Relaxed surfaces of Zn2NiSeO6 (R3)

Miller indices refer to the conventional cell with roughly a = 5.0 Å, c = 13.8 Å. A slab's termination, or an adsorbate's site, needn't be the most stable one. Unless it was free, the lattice is the bulk crystal's, which may come from another functional.

A (0001) slab (6 Ni, 36 O, 6 Se and 12 Zn atoms), relaxed in r2SCAN+U with the first 20 atoms held:
60
Lattice="5.0581 0 0 0 8.7608 0 0 0 26.5129" pbc="T T F"
Zn 2.529 1.46 11.503
Zn 0 5.841 11.503
O 0.713 1.669 12.214
O 3.618 2.928 12.214
O 0.727 4.164 12.214
O 3.242 6.049 12.214
O 1.089 7.309 12.214
O 3.256 8.544 12.214
Ni 0 0 13.104
Ni 2.529 4.38 13.104
Se 0 2.92 13.356
Se 2.529 7.301 13.356
O 4.41 1.537 14.313
O 1.522 3.051 14.313
O 4.184 4.173 14.313
O 1.881 5.918 14.313
O 4.051 7.431 14.313
O 1.655 8.553 14.313
Zn 2.529 1.46 15.01
Zn 0 5.841 15.01
Zn 0.005 2.918 7.532
Zn 2.534 7.298 7.532
O 3.603 0.067 7.689
O 0.795 1.228 7.688
O 3.204 3.079 7.689
O 1.074 4.448 7.689
O 3.324 5.608 7.688
O 0.675 7.46 7.689
Ni 2.534 1.458 8.654
Se 2.534 4.379 8.741
Ni 0.005 5.839 8.654
Se 0.005 8.759 8.741
O 1.523 0.094 9.782
O 4.222 1.266 9.781
O 1.857 3.016 9.782
O 4.052 4.474 9.782
O 1.693 5.646 9.781
O 4.386 7.396 9.782
Zn 0.004 2.918 10.495
Zn 2.533 7.299 10.495
Zn 0.003 0 15.913
Zn 2.532 4.38 15.913
O 3.259 0.196 16.741
O 1.075 1.462 16.741
O 3.264 2.722 16.742
O 0.73 4.576 16.741
O 3.604 5.843 16.741
O 0.735 7.102 16.742
Ni 0.004 2.92 17.708
Ni 2.533 7.3 17.708
Se 2.533 1.46 17.869
Se 0.004 5.84 17.869
O 1.889 0.117 18.845
O 4.018 1.574 18.845
O 1.691 2.689 18.845
O 4.418 4.497 18.845
O 1.489 5.954 18.845
O 4.22 7.069 18.846
Zn 0.004 -0.001 18.951
Zn 2.533 4.38 18.951
